Relaxed surfaces of YZr3N4 (Pm-3m)

Miller indices refer to the conventional cell with roughly a = 4.7 Å. A slab's termination, or an adsorbate's site, needn't be the most stable one. Unless it was free, the lattice is the bulk crystal's, which may come from another functional.

A (100) slab with O added as an adsorbate (N16OY4Zr12), relaxed in HSE06+D4 with the first 16 atoms held:
33
Lattice="4.6527 4.6527 0 -4.6527 4.6527 0 0 0 22.279" pbc="T T F"
N 0 0 6.322
N 0 4.653 6.322
N -2.326 2.326 6.419
N 2.326 2.326 6.419
Zr 0 2.326 6.527
Zr -2.326 4.653 6.527
Zr 2.326 4.653 6.527
Zr 0 6.979 6.527
Y 0 0 8.726
Zr -2.326 2.326 8.726
N 0 2.326 8.726
Zr 2.326 2.326 8.726
N -2.326 4.653 8.726
Y 0 4.653 8.726
N 2.326 4.653 8.726
N 0 6.979 8.726
N -2.311 2.342 11.024
Zr 0.044 2.3 10.973
Zr 2.344 4.625 10.981
Zr -2.353 4.696 10.973
Zr -0.028 6.996 10.981
N 2.318 2.318 11.096
N -0.013 4.64 11.104
N 4.65 4.65 11.12
Zr -2.321 2.332 13.077
N 2.284 4.846 13.085
N 0.193 6.936 13.085
N 0.002 2.297 13.275
N -2.356 4.655 13.275
Zr 2.259 2.259 13.416
Y 0.018 4.67 13.389
Y 4.502 4.502 13.615
O 3.055 3.055 14.909

A (100) slab with OH added as an adsorbate (HN16OY4Zr12), relaxed in r2SCAN with the first 16 atoms held:
34
Lattice="4.6527 4.6527 0 -4.6527 4.6527 0 0 0 22.279" pbc="T T F"
N 0 0 6.322
N 0 4.653 6.322
N -2.326 2.326 6.419
N 2.326 2.326 6.419
Zr 0 2.326 6.527
Zr -2.326 4.653 6.527
Zr 2.326 4.653 6.527
Zr 0 6.979 6.527
Y 0 0 8.726
Zr -2.326 2.326 8.726
N 0 2.326 8.726
Zr 2.326 2.326 8.726
N -2.326 4.653 8.726
Y 0 4.653 8.726
N 2.326 4.653 8.726
N 0 6.979 8.726
Zr 0.037 2.326 11.009
Zr 2.327 4.617 11.007
Zr -2.326 4.687 11.007
Zr -0.036 6.979 11.006
N 0.001 0.001 11.142
N -2.325 2.326 11.09
N 2.326 2.326 11.131
N 0.001 4.652 11.142
Zr -2.326 2.326 13.151
N -0.029 2.327 13.264
N -2.326 4.619 13.253
N 2.327 4.686 13.253
N 0.031 6.979 13.257
Zr -2.322 6.98 13.412
Y -4.652 4.652 13.469
Y 0.001 4.654 13.469
O -2.29 6.979 15.437
H 1.941 2.325 16.293

A (100) slab with OH added as an adsorbate (HN16OY4Zr12), relaxed in r2SCAN with the first 16 atoms held:
34
Lattice="4.6527 4.6527 0 -4.6527 4.6527 0 0 0 22.279" pbc="T T F"
Y 0 0 6.298
Y 0 4.653 6.298
N 0 2.326 6.471
N -2.326 4.653 6.471
N 2.326 4.653 6.471
N 0 6.979 6.471
Zr -2.326 2.326 6.594
Zr 2.326 2.326 6.594
N 0 0 8.726
N -2.326 2.326 8.726
Zr 0 2.326 8.726
N 2.326 2.326 8.726
Zr -2.326 4.653 8.726
N 0 4.653 8.726
Zr 2.326 4.653 8.726
Zr 0 6.979 8.726
Zr -2.325 2.362 10.993
Zr -2.325 6.944 10.993
Y -4.633 4.653 11.06
Y -0.018 4.653 11.057
N 0.001 2.326 11.167
N -2.326 4.653 11.151
N 2.327 4.653 11.172
N 0.001 6.979 11.167
Zr 0.001 2.327 13.286
N 2.329 2.344 13.315
Zr 2.325 4.653 13.265
Zr 0.001 6.978 13.286
N 2.329 6.961 13.315
N 0.032 4.653 13.438
N 4.619 4.653 13.443
Zr -2.318 4.653 13.568
O -2.318 4.653 15.557
H -2.939 4.653 16.283

A (100) slab with OH added as an adsorbate (HN16OY4Zr12), relaxed in HSE06+D4 with the first 16 atoms held:
34
Lattice="4.6527 4.6527 0 -4.6527 4.6527 0 0 0 22.279" pbc="T T F"
N 0 0 6.322
N 0 4.653 6.322
N -2.326 2.326 6.419
N 2.326 2.326 6.419
Zr 0 2.326 6.527
Zr -2.326 4.653 6.527
Zr 2.326 4.653 6.527
Zr 0 6.979 6.527
Y 0 0 8.726
Zr -2.326 2.326 8.726
N 0 2.326 8.726
Zr 2.326 2.326 8.726
N -2.326 4.653 8.726
Y 0 4.653 8.726
N 2.326 4.653 8.726
N 0 6.979 8.726
Zr 0.03 2.326 10.96
Zr 2.327 4.625 10.959
Zr -2.326 4.68 10.959
Zr -0.028 6.979 10.958
N 0.001 0.001 11.109
N -2.325 2.326 11.06
N 2.326 2.326 11.096
N 0.001 4.652 11.109
Zr -2.327 2.326 13.092
N -0.03 2.327 13.211
N -2.325 4.616 13.201
N 2.328 4.689 13.201
N 0.034 6.979 13.202
Zr -2.321 6.98 13.333
Y -4.652 4.652 13.391
Y 0.001 4.654 13.391
O -2.288 6.979 15.346
H 1.952 2.325 16.202
